Relaxed crystal structures

PbZnF6 (R-3), relaxed in PBE:
{"group": "R-3", "cell": {"a": 5.45, "c": 14.376}, "sites": [["Pb", "3a", 0, 0, 0], ["Zn", "3b", 0, 0, 0.5], ["F", "18f", 0.006, 0.3853, 0.2487]]}

PbNiF6 (R-3), relaxed in PBE:
{"group": "R-3", "cell": {"a": 5.536, "c": 14.557}, "sites": [["Pb", "3a", 0, 0, 0], ["Ni", "3b", 0, 0, 0.5], ["F", "18f", 0.0594, 0.406, 0.2387]]}

PbCuF6 (P-1), relaxed in PBE:
{"group": "P-1", "cell": {"a": 5.73, "b": 5.847, "c": 5.638, "alpha": 58.39, "beta": 57.77, "gamma": 56}, "sites": [["Pb", "1a", 0, 0, 0], ["Cu", "1h", 0.5, 0.5, 0.5], ["F", "2i", 0.2768, 0.6285, 0.8434], ["F", "2i", 0.848, 0.2538, 0.6244], ["F", "2i", 0.6548, 0.8503, 0.2482]]}

PbF4 (I4/mmm), relaxed in PBE:
{"group": "I4/mmm", "cell": {"a": 4.379, "c": 8.917}, "sites": [["Pb", "2a", 0, 0, 0], ["F", "4c", 0, 0.5, 0], ["F", "4e", 0, 0, 0.2229]]}

PbNiF8 (P-1), relaxed in PBE:
{"group": "P-1", "cell": {"a": 5.174, "b": 5.142, "c": 5.797, "alpha": 86.05, "beta": 98.4, "gamma": 96.23}, "sites": [["Pb", "1a", 0, 0, 0], ["Ni", "1e", 0.5, 0.5, 0], ["F", "2i", 0.2653, 0.3663, 0.1876], ["F", "2i", 0.2605, 0.7128, 0.8542], ["F", "2i", 0.1566, 0.8637, 0.3108], ["F", "2i", 0.6431, 0.7623, 0.182]]}

PbCuF8 (P-1), relaxed in PBE:
{"group": "P-1", "cell": {"a": 5.075, "b": 5.709, "c": 5.812, "alpha": 89.02, "beta": 100.69, "gamma": 90}, "sites": [["Pb", "1a", 0, 0, 0], ["Cu", "1e", 0.5, 0.5, 0], ["F", "2i", 0.3457, 0.4952, 0.2473], ["F", "2i", 0.2541, 0.7389, 0.8614], ["F", "2i", 0.2268, 0.9941, 0.3164], ["F", "2i", 0.744, 0.7357, 0.1384]]}

PbNiF8 (P-1), no spin, relaxed in PBE:
{"group": "P-1", "cell": {"a": 5.166, "b": 5.151, "c": 5.806, "alpha": 85.72, "beta": 97.88, "gamma": 96.21}, "sites": [["Pb", "1a", 0, 0, 0], ["Ni", "1e", 0.5, 0.5, 0], ["F", "2i", 0.2607, 0.3671, 0.1857], ["F", "2i", 0.2653, 0.7171, 0.8545], ["F", "2i", 0.1557, 0.8637, 0.31], ["F", "2i", 0.6433, 0.7585, 0.1829]]}

PbCuF7 (Imma), relaxed in PBE:
{"group": "Imma", "cell": {"a": 7.409, "b": 11.202, "c": 7.486}, "sites": [["Pb", "4a", 0, 0, 0], ["Cu", "4c", 0.25, 0.25, 0.25], ["F", "4e", 0, 0.25, 0.3108], ["F", "8h", 0, 0.9368, 0.2485], ["F", "16j", 0.2107, 0.1301, 0.0708]]}

Pb2Cu2F15 (P-1), relaxed in PBE:
{"group": "P-1", "cell": {"a": 5.561, "b": 7.553, "c": 7.827, "alpha": 82.18, "beta": 87.8, "gamma": 88.62}, "sites": [["Pb", "1a", 0, 0, 0], ["Pb", "1g", 0, 0.5, 0.5], ["Cu", "2i", 0.4887, 0.3516, 0.8236], ["F", "1e", 0.5, 0.5, 0], ["F", "2i", 0.0238, 0.7623, 0.482], ["F", "2i", 0.0641, 0.9344, 0.7665], ["F", "2i", 0.204, 0.4779, 0.7431], ["F", "2i", 0.217, 0.7613, 0.096], ["F", "2i", 0.3083, 0.1839, 0.9826], ["F", "2i", 0.3236, 0.4782, 0.3272], ["F", "2i", 0.4727, 0.2122, 0.6581]]}
